Relaxed structures from a DFT study of Sb on Se's site at the intrinsic stacking fault on (111) in ZnSe (F-43m)

They can include metastable forms and reference structures, such as a clean host or a free molecule. Learned potentials proposed many of the starting structures, and made any amorphous part.

A guest at one site (SbSe95Zn96, charge -1), relaxed in r2SCAN:
192
Lattice="12.0207 -6.9402 0 0 13.8803 0 0 0 26.1967" pbc="T T T"
Se 6 -3.464 2.433
Se 10.015 -3.471 2.433
Se 0 0 2.432
Se 4.008 0.002 2.433
Se 8.014 0 2.444
Se 2.006 3.47 2.433
Se 6.021 3.476 2.432
Se 10.019 3.468 2.433
Se 0 6.928 2.433
Se 4.007 6.94 2.444
Se 8.013 6.942 2.433
Se 2.003 10.408 2.433
Zn 8.004 -4.621 3.244
Zn 4.017 2.319 3.244
Zn 0.001 9.242 3.244
Zn 2.005 -1.158 3.254
Zn 6.008 -1.154 3.266
Zn 10.017 -1.161 3.266
Zn 0 2.315 3.254
Zn 8.018 2.314 3.266
Zn 2.005 5.779 3.266
Zn 6.014 5.786 3.266
Zn 10.016 5.782 3.254
Zn 4.003 9.254 3.266
Se 7.994 -4.616 5.684
Se 2.003 -1.157 5.694
Se 6.004 -1.153 5.713
Se 10.017 -1.165 5.713
Se 0 2.312 5.694
Se 4.027 2.325 5.684
Se 8.021 2.316 5.713
Se 2.004 5.775 5.713
Se 6.017 5.787 5.713
Se 10.018 5.784 5.694
Se 0 9.23 5.684
Se 4 9.257 5.713
Zn 9.996 -5.772 6.5
Zn 3.998 -2.308 6.544
Zn 8.007 -2.313 6.536
Zn 10.021 1.15 6.536
Zn 2.025 1.169 6.5
Zn 6.015 1.163 6.536
Zn 0 4.616 6.544
Zn 4.015 4.627 6.536
Zn 8.024 4.632 6.544
Zn 2.001 8.09 6.536
Zn 6.007 8.103 6.536
Zn 0 11.542 6.5
Se 9.995 -5.771 8.921
Se 2.026 1.169 8.921
Se 0 11.541 8.921
Se 3.995 -2.307 8.99
Se 8.007 -2.314 8.981
Se 6.014 1.163 8.98
Se 10.022 1.15 8.981
Se 0 4.612 8.99
Se 4.015 4.626 8.981
Se 8.027 4.633 8.99
Se 1.999 8.09 8.981
Se 6.008 8.103 8.98
Zn 0 0 9.749
Zn 5.999 -3.463 9.814
Zn 10.009 -3.488 9.818
Zn 3.996 0.016 9.817
Zn 8.014 0 9.801
Zn 2.012 3.451 9.817
Zn 6.023 3.477 9.814
Zn 10.038 3.472 9.817
Zn 0.001 6.926 9.814
Zn 4.007 6.94 9.801
Zn 8.026 6.956 9.817
Zn 1.983 10.412 9.818
Se 5.996 -3.462 12.272
Se 9.978 -3.431 12.27
Sb 0.001 0 12.26
Se 4.062 0.014 12.27
Se 8.014 0 12.257
Se 10.003 3.415 12.27
Se 2.044 3.51 12.27
Se 6.025 3.478 12.271
Se 0 6.923 12.271
Se 4.007 6.94 12.257
Se 7.959 6.955 12.27
Se 2.018 10.355 12.27
Zn 9.978 -5.762 13.109
Zn 3.982 -2.299 13.076
Zn 7.993 -2.295 13.087
Zn 10.012 1.128 13.087
Zn 2.043 1.179 13.11
Zn 6.038 1.166 13.088
Zn 0 4.598 13.076
Zn 4.029 4.645 13.087
Zn 8.039 4.641 13.076
Zn 2.009 8.068 13.087
Zn 5.984 8.106 13.087
Zn 0 11.521 13.11
Se 9.987 -5.766 15.596
Se 3.998 -2.308 15.552
Se 8.006 -2.309 15.556
Se 10.017 1.147 15.556
Se 2.034 1.174 15.596
Se 6.019 1.161 15.556
Se 0 4.616 15.552
Se 4.015 4.631 15.556
Se 8.024 4.632 15.552
Se 2.004 8.088 15.556
Se 6.003 8.101 15.556
Se 0 11.532 15.596
Zn 0 0 16.321
Zn 6 -3.464 16.361
Zn 10.01 -3.466 16.382
Zn 4.015 0.004 16.382
Zn 8.014 0 16.369
Zn 2.011 3.475 16.382
Zn 6.022 3.476 16.361
Zn 10.017 3.461 16.382
Zn 0 6.927 16.361
Zn 4.007 6.94 16.369
Zn 8.007 6.944 16.382
Zn 2.004 10.401 16.382
Se 6.012 -3.471 18.826
Se 10.018 -3.462 18.842
Se 0 0 18.809
Se 4.015 -0.005 18.842
Se 8.014 0 18.831
Se 2.004 3.479 18.841
Se 6.01 3.469 18.825
Se 10.01 3.465 18.842
Se 0 6.941 18.825
Se 4.007 6.94 18.831
Se 8.007 6.935 18.842
Se 2.011 10.405 18.841
Zn 8.015 -4.628 19.638
Zn 1.997 -1.153 19.632
Zn 6.015 -1.162 19.645
Zn 10.019 -1.151 19.646
Zn 0 2.305 19.632
Zn 4.007 2.313 19.638
Zn 8.008 2.311 19.645
Zn 2.002 5.789 19.645
Zn 6.006 5.779 19.645
Zn 10.024 5.787 19.632
Zn 0 9.254 19.638
Zn 4.013 9.251 19.646
Se 8.014 -4.627 22.099
Se 2.003 -1.156 22.093
Se 6.013 -1.158 22.102
Se 10.018 -1.155 22.102
Se 0 2.311 22.093
Se 4.008 2.313 22.098
Se 8.012 2.312 22.102
Se 2.004 5.786 22.102
Se 6.009 5.782 22.102
Se 10.019 5.784 22.093
Se 0 9.252 22.099
Se 4.009 9.252 22.102
Zn 10.018 -5.784 22.909
Zn 4.005 -2.312 22.908
Zn 8.015 -2.315 22.915
Zn 2.003 1.156 22.909
Zn 6.009 1.156 22.915
Zn 10.018 1.158 22.915
Zn 0 4.624 22.908
Zn 4.006 4.626 22.915
Zn 8.017 4.628 22.908
Zn 2.004 8.098 22.915
Zn 6.012 8.096 22.915
Zn 0 11.567 22.909
Se 10.017 -5.784 25.363
Se 4.004 -2.312 25.361
Se 8.013 -2.313 25.368
Se 2.004 1.156 25.363
Se 6.012 1.157 25.368
Se 10.018 1.155 25.368
Se 0 4.623 25.361
Se 4.009 4.627 25.368
Se 8.017 4.628 25.361
Se 2.004 8.095 25.368
Se 6.009 8.097 25.368
Se 0 11.566 25.363
Zn 6.006 -3.468 26.181
Zn 10.017 -3.471 26.182
Zn 0 0 26.181
Zn 4.007 0 26.182
Zn 8.014 0 26.19
Zn 2.004 3.47 26.182
Zn 6.016 3.473 26.181
Zn 10.018 3.47 26.182
Zn 0 6.934 26.181
Zn 4.007 6.94 26.19
Zn 8.014 6.94 26.182
Zn 2.004 10.41 26.182

A guest at one site (SbSe95Zn96, charge -1), relaxed in r2SCAN:
192
Lattice="12.0207 -6.9402 0 0 13.8803 0 0 0 26.1967" pbc="T T T"
Se 6.009 -3.47 2.438
Se 10.018 -3.47 2.445
Se 0 0 2.441
Se 4.007 0 2.441
Se 8.013 0.001 2.438
Se 2.004 3.47 2.441
Se 6.01 3.47 2.445
Se 10.019 3.47 2.438
Se -0.001 6.939 2.438
Se 4.008 6.939 2.438
Se 8.015 6.941 2.438
Se 2.004 10.411 2.445
Zn 8.012 -4.626 3.257
Zn 2.004 -1.155 3.26
Zn 6.011 -1.157 3.258
Zn 10.015 -1.155 3.257
Zn 0.001 2.313 3.26
Zn 4.006 2.313 3.26
Zn 8.017 2.314 3.257
Zn 2.004 5.784 3.258
Zn 6.013 5.785 3.257
Zn 10.017 5.783 3.258
Zn 0 9.251 3.257
Zn 4.008 9.251 3.257
Se 8.009 -4.623 5.705
Se 2.004 -1.157 5.707
Se 6.01 -1.156 5.707
Se 10.012 -1.154 5.705
Se 0 2.313 5.707
Se 4.007 2.313 5.707
Se 8.019 2.317 5.705
Se 2.004 5.783 5.707
Se 6.016 5.786 5.705
Se 10.018 5.784 5.707
Se 0.001 9.248 5.705
Se 4.007 9.247 5.705
Zn 10.013 -5.779 6.523
Zn 8.012 -2.312 6.535
Zn 12.015 -2.311 6.523
Zn 2.004 1.157 6.536
Zn 6.015 1.161 6.523
Zn 10.018 1.157 6.535
Zn 4.013 4.629 6.523
Zn 8.016 4.628 6.535
Zn 2.004 8.095 6.535
Zn 6.011 8.097 6.535
Zn 0.002 11.561 6.523
Zn 4.006 11.561 6.523
Se 10.006 -5.777 8.965
Se 8.015 -2.314 8.982
Se 12.01 -2.306 8.964
Se 2.004 1.157 8.973
Se 6.022 1.163 8.965
Se 10.018 1.157 8.981
Se 4.018 4.634 8.965
Se 8.013 4.626 8.982
Se 2.004 8.098 8.982
Se 6.011 8.097 8.981
Se 0 11.554 8.965
Se 4.008 11.554 8.964
Zn 6.012 -3.47 9.813
Zn 10.02 -3.471 9.819
Zn 4.024 -0.01 9.779
Zn 8.014 -0.001 9.813
Zn 2.004 3.49 9.779
Zn 6.008 3.469 9.819
Zn 10.017 3.47 9.813
Zn 0.001 6.941 9.813
Zn 4.007 6.941 9.813
Zn 8.014 6.939 9.813
Zn 12.004 6.931 9.779
Zn 2.004 10.413 9.819
Se 4.029 -0.012 12.205
Se 2.004 3.495 12.206
Se 11.999 6.928 12.205
Se 6.016 -3.471 12.262
Se 10.029 -3.477 12.269
Se 8.018 -0.004 12.262
Se 5.999 3.463 12.27
Se 10.012 3.469 12.262
Se 0.002 6.945 12.262
Se 4.005 6.946 12.262
Se 8.011 6.936 12.262
Se 2.004 10.424 12.269
Zn 2.003 1.157 13.043
Zn 4.015 -2.294 13.101
Zn 8.024 -2.319 13.093
Zn 5.998 1.14 13.101
Zn 10.018 1.157 13.089
Zn 0.021 4.624 13.101
Zn 3.986 4.625 13.101
Zn 8.003 4.621 13.093
Zn 12.013 4.645 13.101
Zn 2.003 8.109 13.093
Zn 6.011 8.097 13.089
Zn 10.03 8.08 13.101
Se 8.029 -2.322 15.55
Se 10.018 1.157 15.544
Se 7.999 4.618 15.55
Se 2.004 8.114 15.549
Se 6.011 8.097 15.544
Se 12.008 -2.259 15.553
Se 6.064 1.14 15.553
Sb 2.004 1.157 15.555
Se 11.98 4.588 15.553
Se 4.02 4.682 15.553
Se 9.964 8.08 15.553
Se 4.048 11.529 15.553
Zn 10.042 -3.484 16.348
Zn 5.986 3.456 16.348
Zn 2.003 10.439 16.348
Zn 4.047 -0.024 16.394
Zn 8.04 -0.012 16.365
Zn 12.019 0.028 16.365
Zn 2.004 3.517 16.394
Zn 9.994 3.454 16.365
Zn 7.988 6.928 16.365
Zn 11.981 6.917 16.394
Zn 4.01 6.969 16.365
Zn 6.034 10.394 16.365
Se 6.024 -3.473 18.829
Se 10.027 -3.476 18.816
Se 8.023 -0.011 18.829
Se 6.001 3.464 18.816
Se 10.003 3.467 18.829
Se 8.004 6.929 18.829
Se 0.005 6.954 18.829
Se 4.003 6.954 18.829
Se 2.003 10.421 18.816
Se 4.044 -0.022 18.875
Se 2.003 3.513 18.875
Se 11.984 6.919 18.875
Zn 8.026 -4.634 19.629
Zn 10.03 -1.163 19.629
Zn 2.003 -1.141 19.63
Zn 0.013 2.306 19.63
Zn 3.994 2.306 19.63
Zn 8.002 2.306 19.629
Zn 5.998 5.777 19.629
Zn -0.001 9.267 19.629
Zn 4.008 9.267 19.629
Zn 6.029 -1.168 19.671
Zn 2.004 5.805 19.67
Zn 9.998 5.772 19.671
Se 8.019 -4.631 22.095
Se 2.004 -1.157 22.102
Se 6.026 -1.165 22.127
Se 10.024 -1.159 22.095
Se 0 2.314 22.102
Se 4.008 2.314 22.102
Se 8.009 2.309 22.095
Se 2.004 5.801 22.127
Se 6.004 5.781 22.095
Se 10.002 5.775 22.127
Se -0.001 9.26 22.095
Se 4.008 9.26 22.095
Zn 10.021 -5.785 22.913
Zn 4.006 -2.31 22.913
Zn 8.029 -2.322 22.919
Zn 2.004 1.157 22.909
Zn 6.007 1.155 22.913
Zn 10.017 1.157 22.901
Zn 0.003 4.624 22.913
Zn 4.004 4.624 22.913
Zn 7.999 4.618 22.919
Zn 2.004 8.114 22.919
Zn 6.011 8.097 22.901
Zn 0.001 11.57 22.913
Se 10.017 -5.784 25.372
Se 4.007 -2.313 25.372
Se 8.02 -2.317 25.375
Se 2.004 1.157 25.37
Se 6.011 1.157 25.372
Se 10.017 1.157 25.362
Se 0 4.627 25.372
Se 4.007 4.627 25.372
Se 8.008 4.623 25.375
Se 2.004 8.104 25.375
Se 6.011 8.097 25.362
Se 0 11.567 25.372
Zn 6.011 -3.471 26.18
Zn 10.022 -3.472 26.189
Zn 0.001 0 26.184
Zn 4.007 0 26.184
Zn 8.015 0 26.18
Zn 2.004 3.47 26.184
Zn 6.007 3.468 26.19
Zn 10.017 3.469 26.18
Zn 0 6.941 26.18
Zn 4.008 6.941 26.18
Zn 8.013 6.94 26.18
Zn 2.004 10.415 26.189

A guest at one site (SbSe95Zn96, charge -1), relaxed in r2SCAN:
192
Lattice="12.0207 -6.9402 0 0 13.8803 0 0 0 26.1967" pbc="T T T"
Se 6.004 -3.467 2.44
Se 9.998 -3.459 2.412
Se 0.001 0.001 2.426
Se 4.006 0 2.426
Se 8.008 0.004 2.44
Se 2.004 3.469 2.426
Se 6.03 3.481 2.412
Se 10.024 3.473 2.44
Se 0 6.933 2.44
Se 4.008 6.933 2.44
Se 8.02 6.944 2.44
Se 2.004 10.388 2.412
Zn 11.999 -4.614 3.232
Zn 4.028 2.326 3.232
Zn 2.004 12.699 3.232
Zn 8.01 -4.621 3.264
Zn 6.003 -1.152 3.271
Zn 10.011 -1.156 3.264
Zn 8.018 2.319 3.264
Zn 2.004 5.775 3.271
Zn 6.017 5.784 3.264
Zn 10.025 5.788 3.271
Zn 0.003 9.248 3.264
Zn 4.004 9.248 3.264
Se 8.012 -4.622 5.708
Se 11.997 -4.613 5.655
Se 6.004 -1.153 5.717
Se 10.013 -1.157 5.708
Se 4.031 2.327 5.655
Se 8.016 2.318 5.708
Se 2.004 5.776 5.717
Se 6.015 5.783 5.708
Se 10.024 5.787 5.717
Se 0.003 9.25 5.708
Se 4.004 9.25 5.708
Se 2.004 12.696 5.655
Zn 10.028 -5.773 6.542
Zn 8.008 -2.309 6.537
Zn 12.017 -2.328 6.542
Zn 2.004 1.157 6.473
Zn 6 1.167 6.542
Zn 10.018 1.157 6.523
Zn 4.011 4.613 6.542
Zn 8.021 4.631 6.537
Zn 2.004 8.089 6.537
Zn 6.011 8.097 6.524
Zn 0.015 11.571 6.542
Zn 3.993 11.571 6.542
Se 8.024 -2.319 8.989
Se 12.001 -2.262 8.989
Se 6.065 1.149 8.989
Sb 2.003 1.157 8.979
Se 10.018 1.157 8.974
Se 8.004 4.621 8.989
Se 11.987 4.583 8.989
Se 4.028 4.678 8.989
Se 2.004 8.109 8.989
Se 6.011 8.097 8.974
Se 9.963 8.089 8.989
Se 4.041 11.524 8.989
Zn 10.036 -3.48 9.798
Zn 4.049 -0.024 9.817
Zn 8.04 -0.007 9.803
Zn 12.014 0.026 9.802
Zn 2.004 3.518 9.818
Zn 5.993 3.46 9.799
Zn 9.999 3.451 9.802
Zn 7.988 6.934 9.802
Zn 11.979 6.916 9.817
Zn 4.014 6.966 9.802
Zn 2.004 10.431 9.799
Zn 6.029 10.392 9.802
Se 6.017 -3.474 12.272
Se 10.025 -3.474 12.272
Se 4.038 -0.018 12.308
Se 8.021 -0.003 12.272
Se 2.004 3.506 12.308
Se 6.003 3.466 12.273
Se 10.011 3.466 12.272
Se 0 6.948 12.272
Se 4.007 6.948 12.272
Se 8.007 6.937 12.272
Se 11.99 6.922 12.308
Se 2.004 10.419 12.273
Zn 2.003 1.157 13.038
Zn 4.014 -2.317 13.104
Zn 8.022 -2.318 13.084
Zn 6.017 1.153 13.104
Zn 10.017 1.157 13.09
Zn 0 4.635 13.104
Zn 4.007 4.635 13.104
Zn 8.005 4.622 13.084
Zn 12.014 4.623 13.104
Zn 2.003 8.107 13.084
Zn 6.011 8.097 13.09
Zn 10.011 8.093 13.104
Se 2.004 1.157 15.533
Se 10.011 -5.779 15.57
Se 8.012 -2.312 15.554
Se 12.014 -2.31 15.57
Se 6.017 1.161 15.57
Se 10.017 1.157 15.557
Se 4.014 4.63 15.57
Se 8.016 4.628 15.554
Se 2.004 8.095 15.554
Se 6.01 8.097 15.557
Se 0.001 11.559 15.57
Se 4.006 11.559 15.57
Zn 6.012 -3.471 16.372
Zn 10.012 -3.466 16.377
Zn 0.006 0.004 16.356
Zn 4.001 0.004 16.356
Zn 8.016 -0.001 16.372
Zn 2.004 3.463 16.356
Zn 6.017 3.474 16.377
Zn 10.015 3.469 16.372
Zn 0 6.943 16.372
Zn 4.007 6.943 16.372
Zn 8.012 6.939 16.372
Zn 2.004 10.404 16.377
Se 6.012 -3.471 18.829
Se 10.016 -3.469 18.834
Se 0.002 0.001 18.819
Se 4.005 0.001 18.819
Se 8.015 0 18.829
Se 2.004 3.468 18.819
Se 6.012 3.471 18.834
Se 10.016 3.469 18.829
Se 0 6.942 18.829
Se 4.007 6.942 18.829
Se 8.012 6.94 18.829
Se 2.004 10.409 18.834
Zn 8.013 -4.628 19.644
Zn 2.004 -1.154 19.637
Zn 6.007 -1.155 19.635
Zn 10.018 -1.155 19.644
Zn 0.002 2.312 19.637
Zn 4.005 2.312 19.637
Zn 8.015 2.312 19.644
Zn 2.004 5.78 19.635
Zn 6.01 5.785 19.644
Zn 10.021 5.785 19.635
Zn -0.001 9.254 19.644
Zn 4.008 9.254 19.644
Se 8.012 -4.626 22.098
Se 2.004 -1.156 22.091
Se 6.007 -1.155 22.088
Se 10.016 -1.155 22.098
Se 0.001 2.313 22.091
Se 4.007 2.313 22.091
Se 8.016 2.314 22.098
Se 2.004 5.78 22.088
Se 6.012 5.785 22.098
Se 10.021 5.785 22.088
Se 0 9.252 22.098
Se 4.008 9.252 22.098
Zn 10.018 -5.783 22.91
Zn 4.007 -2.313 22.91
Zn 8.009 -2.31 22.909
Zn 2.004 1.157 22.911
Zn 6.01 1.157 22.91
Zn 10.017 1.157 22.92
Zn 0 4.627 22.91
Zn 4.007 4.627 22.91
Zn 8.019 4.63 22.909
Zn 2.004 8.091 22.909
Zn 6.011 8.097 22.92
Zn 0.001 11.567 22.91
Se 10.017 -5.782 25.358
Se 8.004 -2.307 25.357
Se 12.019 -2.314 25.358
Se 2.004 1.157 25.359
Se 6.011 1.158 25.358
Se 10.017 1.157 25.37
Se 4.009 4.627 25.358
Se 8.024 4.633 25.357
Se 2.004 8.085 25.357
Se 6.011 8.097 25.37
Se 0.001 11.566 25.358
Se 4.006 11.566 25.358
Zn 6.007 -3.469 26.191
Zn 10.008 -3.464 26.169
Zn -0.001 -0.001 26.182
Zn 4.008 -0.001 26.182
Zn 8.011 0.003 26.191
Zn 2.004 3.472 26.182
Zn 6.02 3.476 26.169
Zn 10.021 3.472 26.191
Zn 0 6.936 26.191
Zn 4.008 6.936 26.191
Zn 8.017 6.943 26.191
Zn 2.004 10.399 26.169

A guest at one site (SbSe95Zn96, charge -1), relaxed in r2SCAN:
192
Lattice="12.0207 -6.9402 0 0 13.8803 0 0 0 26.1967" pbc="T T T"
Zn 10.015 -3.484 -0.002
Zn 3.996 0.01 -0.002
Zn 2.006 3.457 -0.002
Zn 10.031 3.475 -0.002
Zn 8.025 6.95 -0.002
Zn 1.99 10.416 -0.002
Se 6.021 -3.475 2.442
Se 9.999 -3.418 2.446
Sb 0 0.001 2.443
Se 4.061 -0.009 2.446
Se 8.014 0.001 2.433
Se 9.982 3.429 2.446
Se 2.022 3.522 2.446
Se 6 3.465 2.442
Se 4.007 6.941 2.433
Se 7.96 6.932 2.446
Se 0 6.953 2.442
Se 2.038 10.37 2.445
Zn 8.032 -4.636 3.244
Zn 3.989 2.304 3.244
Zn 0 9.276 3.244
Zn 2.045 -1.179 3.275
Zn 6.036 -1.165 3.254
Zn 10.013 -1.13 3.254
Zn 7.993 2.297 3.254
Zn 0 2.362 3.275
Zn 2.008 5.811 3.254
Zn 5.985 5.775 3.254
Zn 9.976 5.76 3.275
Zn 4.027 9.238 3.254
Se 8.022 -4.63 5.711
Se 6.02 -1.165 5.719
Se 10.021 -1.143 5.719
Se 3.999 2.31 5.711
Se 8.001 2.311 5.719
Se 2 5.797 5.719
Se 6.001 5.775 5.719
Se 0 9.264 5.711
Se 4.02 9.252 5.719
Se 2.04 -1.177 5.76
Se 0 2.357 5.76
Se 9.981 5.763 5.76
Zn 10.032 -5.791 6.518
Zn 8.025 -2.317 6.521
Zn 1.989 1.15 6.518
Zn 6.001 1.15 6.521
Zn 10.016 1.17 6.521
Zn 3.996 4.623 6.521
Zn 2.005 8.11 6.521
Zn 6.02 8.091 6.521
Zn 0 11.585 6.518
Zn 4.024 -2.322 6.558
Zn 0 4.648 6.559
Zn 7.996 4.618 6.558
Se 10.017 -5.782 8.991
Se 4.021 -2.321 9.015
Se 8.019 -2.314 8.986
Se 2.004 1.158 8.991
Se 6.006 1.154 8.986
Se 10.016 1.163 8.986
Se 0 4.645 9.015
Se 4.002 4.626 8.986
Se 7.999 4.62 9.015
Se 2.005 8.103 8.986
Se 6.015 8.094 8.986
Se 0 11.567 8.991
Zn 6.024 -3.477 9.814
Zn 10.02 -3.471 9.806
Zn 0 0.001 9.803
Zn 4.004 0 9.806
Zn 8.014 0.001 9.799
Zn 2.001 3.469 9.806
Zn 5.997 3.463 9.814
Zn 10.018 3.475 9.806
Zn 4.007 6.941 9.799
Zn 8.017 6.94 9.806
Zn 0 6.957 9.814
Zn 2.003 10.415 9.806
Se 6.015 -3.472 12.276
Se 10.017 -3.469 12.271
Se 0 0.001 12.269
Se 4.007 0.001 12.271
Se 8.014 0.001 12.266
Se 2.004 3.471 12.271
Se 6.005 3.468 12.276
Se 10.018 3.471 12.271
Se 0 6.947 12.276
Se 4.007 6.941 12.266
Se 8.014 6.942 12.271
Se 2.003 10.411 12.271
Zn 10.018 -5.783 13.091
Zn 4.008 -2.313 13.086
Zn 8.016 -2.31 13.093
Zn 2.003 1.157 13.091
Zn 6.011 1.155 13.093
Zn 10.014 1.159 13.093
Zn 0 4.629 13.086
Zn 4.004 4.63 13.093
Zn 8.013 4.627 13.086
Zn 2.006 8.099 13.093
Zn 6.01 8.095 13.093
Zn 0 11.569 13.091
Se 10.017 -5.782 15.549
Se 4.005 -2.311 15.545
Se 2.004 1.158 15.549
Se 0 4.626 15.545
Se 8.016 4.629 15.545
Se 0 11.568 15.549
Se 8.013 -2.311 15.551
Se 6.012 1.157 15.551
Se 10.016 1.156 15.551
Se 4.008 4.63 15.551
Se 2.005 8.096 15.552
Se 6.008 8.098 15.551
Zn 6.007 -3.467 16.366
Zn 10.017 -3.468 16.368
Zn 0 0.001 16.37
Zn 4.008 0.001 16.368
Zn 8.014 0.001 16.376
Zn 2.003 3.472 16.368
Zn 6.014 3.473 16.366
Zn 10.017 3.471 16.368
Zn 0 6.937 16.366
Zn 4.007 6.941 16.376
Zn 8.013 6.941 16.368
Zn 2.004 10.411 16.368
Se 6.001 -3.464 18.813
Se 10.016 -3.469 18.815
Se 0 0.001 18.817
Se 4.008 0.002 18.815
Se 8.014 0.001 18.825
Se 2.005 3.471 18.815
Se 6.019 3.476 18.813
Se 10.018 3.47 18.815
Se 0 6.93 18.813
Se 4.007 6.941 18.825
Se 8.013 6.942 18.815
Se 2.003 10.41 18.815
Zn 8.005 -4.621 19.626
Zn 2.005 -1.156 19.638
Zn 6.008 -1.154 19.647
Zn 10.017 -1.159 19.646
Zn 0 2.316 19.638
Zn 4.016 2.319 19.626
Zn 8.017 2.316 19.646
Zn 2.004 5.781 19.646
Zn 6.013 5.787 19.647
Zn 10.016 5.784 19.638
Zn 0 9.244 19.626
Zn 4.004 9.256 19.647
Se 7.995 -4.615 22.066
Se 2.003 -1.155 22.079
Se 6.005 -1.152 22.093
Se 10.017 -1.162 22.093
Se 0 2.313 22.079
Se 4.026 2.325 22.066
Se 8.02 2.317 22.093
Se 2.004 5.778 22.093
Se 6.015 5.788 22.093
Se 10.018 5.785 22.079
Se 0 9.233 22.066
Se 4.001 9.257 22.093
Zn 9.996 -5.77 22.887
Zn 3.999 -2.308 22.923
Zn 8.008 -2.312 22.917
Zn 2.025 1.17 22.887
Zn 6.014 1.162 22.917
Zn 10.02 1.152 22.917
Zn 0 4.619 22.923
Zn 4.013 4.628 22.917
Zn 8.021 4.632 22.923
Zn 2.001 8.092 22.917
Zn 6.007 8.103 22.917
Zn 0 11.543 22.887
Se 9.994 -5.769 25.31
Se 2.027 1.171 25.31
Se 0 11.541 25.31
Se 4.001 -2.309 25.368
Se 8.01 -2.313 25.361
Se 6.012 1.161 25.361
Se 10.019 1.154 25.361
Se 0 4.62 25.368
Se 4.011 4.627 25.361
Se 8.02 4.631 25.368
Se 2.001 8.094 25.361
Se 6.009 8.101 25.361
Zn 0 0.001 26.133
Zn 6.004 -3.466 26.187
Zn 8.014 0.001 26.179
Zn 6.017 3.475 26.187
Zn 0 6.934 26.187
Zn 4.007 6.941 26.179
